Relaxed structures: amorphous Zn51Si27Sn13In9 oxide

A learned potential made each cell by melting and quenching, and DFT then relaxed it at 0 K.

A cell of the glass, with its volume free (In4O59Si11Sn5Zn21), relaxed in r2SCAN+rVV10:
100
Lattice="10.8061 0 0 0 10.8061 0 0 0 10.8061" pbc="T T T"
O 2.415 3.283 0.278
O 0.207 4.653 0.322
O 5.129 8.521 0.344
Zn 10.153 0.76 0.362
Si 6.61 7.832 0.501
Zn 3.973 10.049 0.645
O 7.744 9.008 0.692
Si 10.689 6.139 0.761
O 2.05 9.143 0.954
O 5.244 2.972 1.113
O 3.364 0.91 1.209
Zn 7.047 2.338 1.22
Zn 7.719 5.104 1.386
O 6.506 6.655 1.63
O 9.35 6.219 1.655
O 1.07 6.708 1.713
O 6.394 0.415 1.751
Si 1.458 8.217 2.118
O 10.108 1.115 2.347
O 7.985 3.51 2.401
Zn 4.198 2.029 2.585
O 0.048 8.851 2.689
Zn 9.474 7.341 3.197
O 2.64 8.042 3.227
Si 6.078 10.62 3.191
O 5.311 9.139 3.345
Zn 6.064 7.31 3.385
O 7.825 8.082 3.748
Sn 10.691 10.632 3.699
In 9.282 2.846 3.755
O 4.937 0.69 3.977
O 3.727 3.136 3.984
O 7.476 10.633 4.068
O 0.175 4.219 4.165
O 1.718 10.758 4.367
Zn 2.008 3.621 4.471
Si 2.476 7.016 4.527
In 3.634 9.924 4.541
O 2.968 5.521 4.593
O 0.829 6.939 4.655
Zn 4.69 4.542 4.794
O 9.217 6.043 4.826
Si 8.024 9.279 4.785
O 5.931 6.115 4.949
O 9.648 9.391 5.017
O 10.057 1.339 5.059
Si 10.745 5.585 5.071
O 7.821 3.261 5.275
Zn 7.611 5.13 5.474
O 3.415 7.951 5.504
O 7.159 8.913 6.141
Zn 1.669 0.755 6.246
Zn 6.819 2.066 6.323
O 1.691 2.679 6.257
O 8.182 0.286 6.601
Si 9.654 0.94 6.631
O 4.918 3.634 6.631
O 0.407 5.331 6.577
O 3.151 10.34 6.613
In 5.621 7.238 6.768
Zn 10.303 8.883 6.928
O 5.84 0.544 7.021
O 0.048 10.752 7.079
Zn 2.763 8.324 7.305
Zn 3.183 3.064 7.382
Zn 0.249 3.574 7.365
Si 6.92 10.103 7.381
O 9.624 2.248 7.574
O 6.599 5.453 7.552
O 3.978 6.805 7.942
O 9.122 7.676 7.855
O 0.991 8.039 7.927
O 5.525 9.098 7.871
Si 5.767 4.069 7.99
O 6.917 2.926 8.217
Zn 10.555 6.333 8.153
Sn 4.27 10.794 8.242
O 9.481 4.692 8.537
O 3.254 1.674 8.702
O 1.547 4.141 8.812
O 7.668 10.104 8.83
Zn 3.042 5.422 9.126
Zn 7.91 5.723 9.083
O 4.608 4.12 9.153
O 3.078 9.471 9.255
Sn 8.734 2.967 9.367
Zn 4.247 7.763 9.643
In 8.889 8.637 9.708
O 7.05 7.212 9.863
Sn 1.32 8.588 9.901
O 5.181 0.492 9.983
O 10.746 2.372 10.086
O 2.503 6.939 10.157
O 10.567 9.875 10.193
Si 1.059 3.551 10.291
O 10.526 7.129 10.259
O 7.667 4.285 10.456
Sn 4.033 2.225 10.555
Zn 6.953 10.746 10.645
O 8.288 1.454 10.655

A cell of the glass, with its volume free (In4O59Si11Sn5Zn21), relaxed in r2SCAN+rVV10:
100
Lattice="10.7082 0 0 0 10.7082 0 0 0 10.7082" pbc="T T T"
O 3.049 0.004 0.067
Zn 10.386 4.252 0.116
O 6.189 9.308 0.082
O 0.012 6.117 0.233
Zn 4.258 9.162 0.154
O 7.751 1.942 0.279
O 2.599 2.628 0.651
Si 6.936 7.995 0.694
O 8.551 8.213 0.73
O 5.069 1.423 0.8
In 1.735 7.27 0.817
O 10.527 10.468 0.834
O 8.352 4.818 0.901
Si 3.474 1.288 0.982
O 2.955 5.674 1.228
O 10.353 2.703 1.306
O 3.37 8.383 1.712
In 9.393 6.488 1.942
Zn 6.399 0.709 2.033
In 8.396 2.771 2.093
O 6.195 7.669 2.091
Zn 1.224 2.211 2.234
O 0.317 7.971 2.258
Sn 9.486 9.556 2.316
Zn 4.127 6.657 2.428
O 8.243 0.416 2.495
O 2.946 0.927 2.508
O 6.508 2.818 2.834
Zn 3.473 9.787 3.013
O 8.589 7.995 3.333
O 10.572 5.303 3.455
O 8.081 5.406 3.501
O 5.338 10.444 3.475
O 5.288 5.75 3.638
Zn 0.95 6.865 3.866
Sn 6.82 6.972 3.918
O 10.57 10.413 3.898
O 2.762 6.529 4.144
O 1.237 2.182 4.168
O 4.295 3.122 4.23
O 9.207 3.088 4.165
Si 5.916 3.029 4.304
Si 9.315 4.733 4.337
Zn 3.037 1.668 4.515
O 2.328 9.352 4.511
Zn 3.755 4.961 4.635
Si 5.536 0.23 5.005
Si 0.792 9.533 4.955
O 6.352 1.649 5.135
Sn 10.322 1.602 5.135
O 6.508 4.166 5.309
O 5.203 7.97 5.315
O 0.196 8.057 5.271
Zn 3.289 7.872 5.451
O 4.079 0.492 5.678
O 7.602 7.594 5.747
O 9.289 5.237 5.882
O 6.501 10.06 5.988
O 8.91 0.663 6.209
O 2.922 4.424 6.337
Zn 9.463 7.205 6.284
O 0.681 10.551 6.252
Si 6.353 8.461 6.355
O 10.681 2.831 6.697
Si 6.381 4.225 6.94
Zn 7.303 1.342 7.165
O 2.634 7.419 7.236
O 5.11 3.287 7.353
Zn 1.905 5.666 7.409
O 6.149 5.714 7.397
O 7.686 3.33 7.458
Si 3.557 3.634 7.617
Sn 9.859 10.212 7.618
Zn 4.051 0.608 7.694
Sn 9.532 4.193 7.71
O 2.873 2.189 7.906
O 0.145 5.686 7.947
O 9.6 8.289 7.91
O 6.188 8.447 7.947
Zn 1.024 2.135 8.223
O 3.05 9.824 8.209
O 5.819 0.963 8.468
Si 2.789 8.318 8.579
O 8.386 0.162 8.801
O 3.221 4.659 8.842
Zn 5.437 6.756 8.763
O 0.346 0.457 8.936
Zn 6.665 9.999 9.035
O 8.526 5.399 9.092
O 10.285 3.086 9.289
Zn 10.119 6.974 9.253
O 3.939 7.663 9.563
O 1.443 8.243 9.609
Zn 6.134 2.24 9.964
O 6.164 4.174 10.025
Si 7.412 5.137 10.277
Zn 1.289 10.138 10.303
In 9.535 1.221 10.356
O 6.698 6.667 10.426
Zn 3.258 4.331 10.704

A cell of the glass, with its volume free (In4O61Si11Sn6Zn21), relaxed in r2SCAN+rVV10:
103
Lattice="10.9076 0 0 0 10.9076 0 0 0 10.9076" pbc="T T T"
O 7.909 0.162 0.148
O 0.824 4.716 0.326
O 3.035 6.113 0.385
Zn 6.563 1.548 0.545
Zn 3.714 2.303 0.504
In 9.842 3.325 0.649
Zn 7.17 5.07 0.623
O 9.028 5.41 0.611
O 5.483 9.913 0.817
Si 3.815 10.117 0.772
Zn 1.715 7.57 1.108
O 10.108 9.799 1.07
O 7.68 3.126 1.242
Si 8.94 10.854 1.481
O 3.541 0.636 1.576
O 2.996 8.951 1.568
O 9.756 1.37 1.658
O 5.915 6.338 1.739
O 3.984 3.226 2.164
Zn 9.72 5.971 2.296
Zn 1.237 4.607 2.428
O 0.58 6.722 2.444
O 1.382 2.494 2.531
O 6.174 1.564 2.577
O 10.228 3.993 2.674
O 8.082 10.29 2.678
Si 7.164 2.849 2.818
In 4.588 5.102 2.816
Zn 6.236 10.447 2.881
Sn 3.106 1.807 3.262
O 6.504 4.241 3.348
Zn 7.116 6.347 3.26
Sn 10.534 2.071 3.432
Zn 2.82 9.519 3.463
O 2.676 5.08 3.611
O 8.404 2.399 3.819
O 4.78 9.623 3.809
O 8.867 6.254 4.015
O 2.191 0.293 4.126
Zn 10.853 7.693 4.054
O 6.747 8 4.208
O 10.395 0.326 4.293
O 4.346 6.973 4.344
O 1.755 8.382 4.518
Si 5.238 8.321 4.71
Sn 2.377 6.563 4.894
Zn 9.807 4.775 4.972
O 3.612 2.265 5.13
O 0.266 3.098 5.111
O 9.696 8.743 5.073
O 0.407 6.059 5.31
Si 9.75 10.304 5.448
Zn 8.111 7.646 5.551
O 8.227 10.772 5.742
In 7.933 1.913 5.815
O 5.571 3.812 5.94
Zn 1.814 0.394 5.973
O 5.967 1.196 5.96
O 8.238 4.047 5.993
Si 4.85 2.363 6.133
O 5.205 8.747 6.282
O 6.747 6.167 6.477
Si 0.944 3.33 6.593
Si 6.836 4.593 6.646
O 2.347 4.192 6.676
Zn 6.656 10.119 6.733
O 2.755 6.778 6.83
O 10.735 10.597 6.762
O 1.15 1.88 7.33
Zn 0.062 6.121 7.318
O 7.681 8.486 7.295
O 10.758 4.207 7.352
O 2.658 10.351 7.393
O 8.857 1.891 7.641
O 4.323 2.243 7.702
Si 2.881 5.407 7.653
Zn 5.95 7.486 7.684
Zn 1.268 9.169 7.765
O 0.005 7.877 7.905
O 6.89 3.934 8.17
O 4.389 5.224 8.158
Zn 9.013 7.672 8.28
Sn 10.464 1.06 8.376
Zn 9.074 3.82 8.366
In 4.143 0.257 8.573
O 6.126 10.523 8.614
O 9.293 5.787 8.719
O 1.87 5.551 8.948
Sn 5.094 3.598 9.117
O 10.874 10.344 9.477
O 10.185 2.585 9.71
O 5.87 7.774 9.656
O 8.734 8.703 10.025
O 3.074 3.587 10.128
O 5.19 1.847 10.175
Sn 6.807 9.487 10.163
O 3.294 10.263 10.181
Zn 10.348 6.175 10.254
Si 2.231 4.948 10.437
Si 10.267 9.199 10.485
O 5.583 4.724 10.642
O 0.3 7.879 10.653
Zn 4.928 6.587 10.847

A cell of the glass, with its volume free (In4O59Si11Sn5Zn21), relaxed in r2SCAN+rVV10:
100
Lattice="10.8715 0 0 0 10.8715 0 0 0 10.8715" pbc="T T T"
Si 0.662 1.291 0.032
O 7.799 3.549 0.138
Si 6.253 4.04 0.238
O 7.594 8.643 0.406
O 4.829 10.06 0.378
O 7.919 0.749 0.583
O 5.255 2.882 0.776
O 0.064 5.355 0.835
Zn 7.213 6.717 0.756
O 4.447 7.366 0.787
Si 3.793 8.885 0.818
O 0.21 10.747 0.766
O 1.752 2.089 0.998
Zn 1.626 4.285 1.1
Zn 9.398 8.325 1.093
Zn 6.624 10.313 1.191
O 6.192 5.231 1.376
Sn 8.752 2.319 1.508
O 8.844 6.533 1.778
Si 9.954 5.435 2.159
Si 10.735 10.563 2.333
O 3.348 9.057 2.409
O 9.604 3.869 2.496
Zn 4.985 6.666 2.479
Zn 5.69 3.615 2.718
O 10.036 9.173 2.683
O 9.997 1.051 2.857
In 2.038 1.79 3.035
O 7.386 2.345 3.027
O 1.889 4.053 3.059
O 1.355 10.635 3.116
O 6.489 10.371 3.151
O 3.968 2.504 3.432
O 4.358 5.096 3.367
O 10.603 5.932 3.569
O 6.181 7.297 3.747
Si 2.383 9.375 3.665
Si 3.329 4.011 3.866
Zn 7.208 8.824 3.895
Zn 10.514 7.787 4.246
Zn 5.77 0.729 4.329
O 1.489 8.255 4.295
Zn 0.073 4.191 4.388
O 6.777 4.301 4.417
Si 7.651 2.976 4.546
O 3.293 10.211 4.731
Zn 10.154 1.266 4.846
O 0.941 2.321 4.764
O 9.197 3.101 5.119
Zn 6.164 5.974 5.134
O 8.657 8.307 5.07
O 7.075 1.757 5.487
O 3.13 3.92 5.458
O 4.672 1.055 5.956
O 4.57 6.314 6.205
Si 3.487 10.847 6.227
O 10.08 10.85 6.204
O 0.693 4.691 6.306
O 10.119 6.837 6.446
Si 8.613 7.499 6.483
Sn 1.778 2.931 6.608
O 2.163 0.814 6.7
O 7.427 6.414 6.684
Zn 9.306 2.902 7.131
O 5.869 3.823 7.104
Zn 4.13 4.685 7.055
Zn 8.429 10.526 7.112
Si 10.683 5.582 7.33
Sn 6.067 1.843 7.37
O 3.787 9.762 7.358
O 0.153 2.262 7.548
In 4.448 7.833 7.45
O 6.711 10.851 7.742
O 8.526 8.537 7.762
Sn 0.494 0.29 7.851
O 9.42 4.715 7.876
O 2.982 3.497 8.071
O 0.778 9.178 8.161
O 7.817 2.552 8.295
In 7.301 4.849 8.284
O 0.502 6.135 8.697
O 3.138 6.881 8.8
O 9.579 0.063 8.862
O 4.849 1.4 8.973
O 5.561 8.446 9.01
Zn 9.828 9.086 9.168
Zn 5.189 10.351 9.175
Zn 7.329 8.07 9.35
Sn 1.52 7.83 9.42
O 1.46 0.985 9.543
Zn 8.44 1.402 9.716
O 5.649 4.7 9.72
O 8.026 6.25 9.754
In 3.71 2.778 9.963
Zn 9.914 5.932 10.123
Zn 4.107 6.002 10.263
O 10.572 7.905 10.446
O 3.028 4.512 10.798
O 2.453 8.901 10.789
O 10.184 2.207 10.852

A cell of the glass, with its volume free (In2O60Si12Sn6Zn21), relaxed in r2SCAN+rVV10:
101
Lattice="10.8179 0 0 0 10.8179 0 0 0 10.8179" pbc="T T T"
O 2.424 2.303 0.143
Si 8.794 7.941 0.059
O 4.096 0.123 0.203
O 6.516 2.178 0.237
O 10.744 3.305 0.194
O 9.97 6.751 0.254
O 5.453 8.599 0.425
Zn 5.89 10.504 0.874
O 8.722 1.114 1.037
Si 3.23 1.227 1.031
Sn 5.422 3.713 0.965
O 8.066 8.398 1.427
O 4.182 5.279 1.531
O 0.848 8.672 1.561
O 9.028 4.172 1.83
O 1.417 5.199 1.84
O 2.13 0.36 1.864
O 4.247 2.175 1.904
Zn 8.62 10.199 1.896
Zn 0.136 3.751 2.049
Zn 6.006 7.748 2.057
Zn 0.512 6.879 2.437
Si 1.189 9.996 2.437
Zn 7.574 1.973 2.496
Si 2.903 5.42 2.528
O 6.734 0.092 2.559
O 6.514 3.627 2.677
O 10.537 10.741 2.738
Sn 8.059 5.279 3.118
O 4.795 8.889 3.136
O 2.587 6.906 3.194
O 9.724 6.517 3.332
O 6.534 6.462 3.355
O 0.494 2.54 3.473
O 3.119 4.341 3.708
Zn 4.641 3.054 3.766
O 1.862 9.52 3.823
Si 10.465 1.187 3.859
O 8.907 1.602 3.973
Sn 5.694 10.377 4.23
Sn 3.383 8.221 4.502
Zn 1.793 3.357 4.646
O 5.808 1.519 4.743
O 3.194 1.938 4.923
O 7.216 9.354 4.906
O 8.52 4.803 4.987
Zn 2.411 0.136 5.2
O 0.37 0.563 5.151
O 5.655 4.014 5.29
Zn 5.993 5.923 5.271
Zn 9.774 6.387 5.257
Zn 8.729 2.937 5.372
O 4.096 9.938 5.39
O 4.452 7.027 5.668
O 9.496 8.315 5.794
Zn 0.098 9.628 5.936
Si 5.902 2.588 6.027
O 1.672 8.339 6.096
Si 7.897 8.564 6.111
O 0.461 5.977 6.432
O 7.322 7.045 6.399
Si 3.166 2.191 6.582
O 2.161 3.489 6.604
O 7.343 2.327 6.658
O 9.934 2.942 6.862
O 2.589 0.795 7.119
O 4.687 2.399 7.104
Si 1.294 7.187 7.195
Zn 4.388 7.446 7.516
O 7.813 9.391 7.517
In 0.487 4.249 7.644
O 10.651 10.489 7.702
O 2.599 6.618 7.92
Zn 9.929 1.389 8.004
Zn 8.13 3.451 8.02
Zn 8.057 6.317 8.045
O 6.731 4.81 8.136
O 0.261 7.739 8.391
Zn 9.495 9.185 8.42
Zn 1.56 0.182 8.548
O 4.683 9.107 8.515
O 9.414 4.994 8.637
O 0.803 1.987 8.931
Zn 6.552 9.166 9.026
O 5.006 6.49 9.167
O 8.584 2.052 9.327
O 1.661 4.388 9.414
Si 5.854 5.15 9.443
Zn 3.148 5.633 9.648
O 7.858 7.581 9.596
O 4.673 4.092 9.927
O 1.929 9.711 9.881
Si 1.227 2.976 10.122
O 7.185 10.645 10.157
Sn 0.779 8.109 10.349
Sn 3.775 8.937 10.261
O 9.813 9.168 10.377
Si 7.782 1.303 10.519
In 9.139 4.696 10.651
O 2.583 7.279 10.673
O 6.882 5.047 10.782

A cell of the glass, with its volume free (In4O59Si11Sn5Zn21), relaxed in r2SCAN+rVV10:
100
Lattice="10.7567 0 0 0 10.7567 0 0 0 10.7567" pbc="T T T"
O 4.705 4.892 0.017
Si 7.47 3.07 0.148
In 9.607 7.905 0.133
Sn 6.321 6.171 0.201
O 3.678 2.405 0.399
O 7.615 7.707 0.413
O 10.674 1.465 0.528
Zn 8.922 0.523 0.704
O 4.899 10.071 0.828
Si 0.588 2.881 0.929
O 7.426 4.541 0.858
O 3.273 7.492 0.868
Zn 6.786 9.488 0.852
O 10.277 4.115 1.064
O 1.782 9.654 1.082
O 7.92 2.096 1.323
Sn 1.468 7.252 1.641
In 4.295 1.044 1.751
Zn 3.973 5.651 1.862
O 5.728 6.375 2.125
O 2.091 5.507 2.201
O 10.306 7.709 2.155
O 1.378 2.61 2.323
Zn 8.886 4.169 2.314
O 8.034 10.276 2.276
Si 1.722 10.048 2.667
O 2.905 0.315 3.107
O 4.139 3.876 3.106
O 0.24 10.513 3.119
Zn 7.606 1.221 3.23
O 5.629 1.699 3.164
Zn 9.43 9.285 3.167
O 2.032 8.564 3.32
Zn 2.208 4.007 3.356
O 9.393 2.699 3.579
Zn 0.254 1.668 3.651
Zn 6.556 5.667 3.695
O 8.452 5.263 3.815
Si 5.08 2.978 4.055
Zn 9.623 6.684 4.387
O 6.349 3.828 4.623
O 0.889 6.572 4.7
O 9.037 8.465 4.94
O 3.632 6.688 5.03
Zn 3.18 0.715 5.1
O 1.264 1.28 5.237
O 7.733 1.638 5.178
O 1.698 4.08 5.196
Sn 8.803 3.475 5.343
Sn 2.254 8.078 5.256
O 4.215 2.397 5.368
O 6.283 6.746 5.361
O 6.352 10.198 5.438
Zn 7.121 8.496 5.607
O 9.982 5.102 5.844
Si 0.819 5.323 5.764
O 3.069 9.769 5.964
Si 4.851 6.433 6.075
Si 7.192 0.534 6.262
Zn 10.024 9.484 6.437
O 10.024 2.439 6.566
O 4.769 4.897 6.629
O 0.845 8.349 6.635
Si 0.593 1.559 6.702
Zn 5.945 3.275 6.706
In 3.021 3.803 6.866
O 8.457 10.565 7.031
O 7.769 3.999 7.056
O 1.573 5.583 7.214
O 6.309 1.434 7.342
O 4.557 7.454 7.303
O 0.395 0.123 7.468
O 1.766 2.325 7.563
Zn 2.209 9.965 7.742
O 6.947 8.343 7.76
Zn 8.165 6.983 8.294
In 0.829 7.184 8.401
Si 5.445 8.288 8.37
Si 8.319 4.38 8.545
O 9.696 5.229 8.598
O 9.647 8.078 8.585
O 4.016 3.217 8.705
O 4.81 9.757 8.717
Zn 8.719 9.995 8.841
Zn 5.995 0.586 9.034
O 2.357 8.411 8.971
O 7.179 5.493 9.078
Zn 2.395 2.059 9.399
O 2.55 0.15 9.582
O 8.424 3.119 9.572
O 5.296 7.593 9.852
Zn 0.087 4.828 10.074
O 7.396 10.664 10.11
O 6.039 2.619 10.235
Si 4.572 3.385 10.217
O 1.395 3.428 10.358
Sn 3.536 9.098 10.427
Zn 0.831 10.738 10.402
O 0.551 6.71 10.533
O 9.905 9.881 10.453
